Relaxed structures: P21/c XeF4(10-2) on F-43m GaN(110)

1 cell of XeF4(10-2) on 3 of GaN(110), with [010] along [1-1-2]; the film is strained by −2.5% and −4.8% in the plane and +2.8% along its normal. The learned potential PET-MAD placed the film on the substrate, for up to three pairs of terminations. DFT then relaxed up to 6 Å on each side of the interface, with the rest of the substrate held and the rest of the film rigid, and the same atoms of each slab alone.

The strained slab of P21/c XeF4(10-2) alone (48 F and 12 Xe atoms), relaxed in r2SCAN+rVV10:
60
Lattice="3.1795 4.4965 0 -6.359 4.4965 0 0 0 35.84" pbc="T T F"
F -0.855 1.715 7.12
F -2.405 6.263 7.121
F -5.284 4.806 8.475
F -0.429 4.924 8.476
Xe -0.432 1.464 8.996
Xe -2.02 5.961 8.997
F -1.952 2.632 9.436
F -3.627 7.005 9.438
F -4.013 3.985 10.838
F 0.773 4.013 10.845
F -0.023 1.228 10.911
F -1.652 5.666 10.914
F -2.344 2.279 12.273
F -3.415 7.51 12.27
Xe -3.576 3.732 12.738
Xe 1.165 3.688 12.743
F -0.612 4.366 13.209
F -4.81 5.184 13.193
F -0.712 1.541 14.355
F -2.2 6.197 14.356
F 1.491 3.378 14.664
F -3.179 3.539 14.659
F -5.534 4.095 15.697
F 0.17 5.447 15.713
Xe -0.105 1.251 16.212
Xe -1.709 5.749 16.222
F -1.039 2.907 16.704
F -3.59 6.048 16.727
F -3.415 3.452 17.772
F 1.456 3.612 17.773
F 0.477 0.954 18.076
F -1.212 5.289 18.081
F -1.878 1.51 19.114
F -2.533 7.358 19.13
Xe -2.808 3.163 19.629
Xe 1.947 3.164 19.639
F 0.066 3.463 20.144
F -3.742 4.819 20.121
F 0.241 0.867 21.189
F -1.247 5.523 21.19
F -2.226 2.866 21.493
F -3.915 7.201 21.498
F -4.495 3.691 22.676
F 0.877 4.556 22.675
Xe -5.715 5.176 23.127
Xe -0.927 5.214 23.128
F -0.572 2.163 23.588
F -2.734 5.858 23.596
F -2.885 3.152 24.927
F 1.929 3.226 24.93
F -5.309 4.939 25.054
F -0.562 4.907 25.052
F -0.965 1.738 26.466
F -2.434 6.416 26.462
Xe -2.477 2.957 26.862
Xe -4.081 7.44 26.865
F 0.639 3.958 27.349
F -3.99 4.151 27.343
F -2.048 2.744 28.757
F -3.712 7.132 28.76
